Relaxed crystal structures

Cs2CaFe(CN)6 (Fm-3m), relaxed in r2SCAN:
{"group": "Fm-3m", "cell": {"a": 10.882}, "sites": [["Cs", "8c", 0.25, 0.25, 0.25], ["Ca", "4a", 0, 0, 0], ["Fe", "4b", 0.5, 0.5, 0.5], ["C", "24e", 0.328, 0, 0], ["N", "24e", 0.2205, 0, 0]]}

Cs2NaCo(CN)6 (Fm-3m), relaxed in r2SCAN:
{"group": "Fm-3m", "cell": {"a": 10.869}, "sites": [["Cs", "8c", 0.25, 0.25, 0.25], ["Na", "4a", 0, 0, 0], ["Co", "4b", 0.5, 0.5, 0.5], ["C", "24e", 0.3284, 0, 0], ["N", "24e", 0.2214, 0, 0]]}

Cs2YMn(CN)6 (Fm-3m), relaxed in r2SCAN:
{"group": "Fm-3m", "cell": {"a": 10.786}, "sites": [["Cs", "8c", 0.25, 0.25, 0.25], ["Y", "4a", 0, 0, 0], ["Mn", "4b", 0.5, 0.5, 0.5], ["C", "24e", 0.3254, 0, 0], ["N", "24e", 0.2159, 0, 0]]}

Cs2ScRe(CN)6 (Fm-3m), relaxed in r2SCAN:
{"group": "Fm-3m", "cell": {"a": 10.76}, "sites": [["Cs", "8c", 0.25, 0.25, 0.25], ["Sc", "4a", 0, 0, 0], ["Re", "4b", 0.5, 0.5, 0.5], ["C", "24e", 0.3112, 0, 0], ["N", "24e", 0.2016, 0, 0]]}

Cs2LuRe(CN)6 (Fm-3m), relaxed in r2SCAN:
{"group": "Fm-3m", "cell": {"a": 10.954}, "sites": [["Cs", "8c", 0.25, 0.25, 0.25], ["Lu", "4a", 0, 0, 0], ["Re", "4b", 0.5, 0.5, 0.5], ["C", "24e", 0.3147, 0, 0], ["N", "24e", 0.207, 0, 0]]}

Cs2HfW(CN)6 (Fm-3m), relaxed in r2SCAN:
{"group": "Fm-3m", "cell": {"a": 10.795}, "sites": [["Cs", "8c", 0.25, 0.25, 0.25], ["Hf", "4a", 0, 0, 0], ["W", "4b", 0.5, 0.5, 0.5], ["C", "24e", 0.3087, 0, 0], ["N", "24e", 0.1985, 0, 0]]}

Rb2CaFe(CN)6 (Fm-3m), relaxed in r2SCAN:
{"group": "Fm-3m", "cell": {"a": 10.862}, "sites": [["Rb", "8c", 0.25, 0.25, 0.25], ["Ca", "4a", 0, 0, 0], ["Fe", "4b", 0.5, 0.5, 0.5], ["C", "24e", 0.3279, 0, 0], ["N", "24e", 0.2203, 0, 0]]}
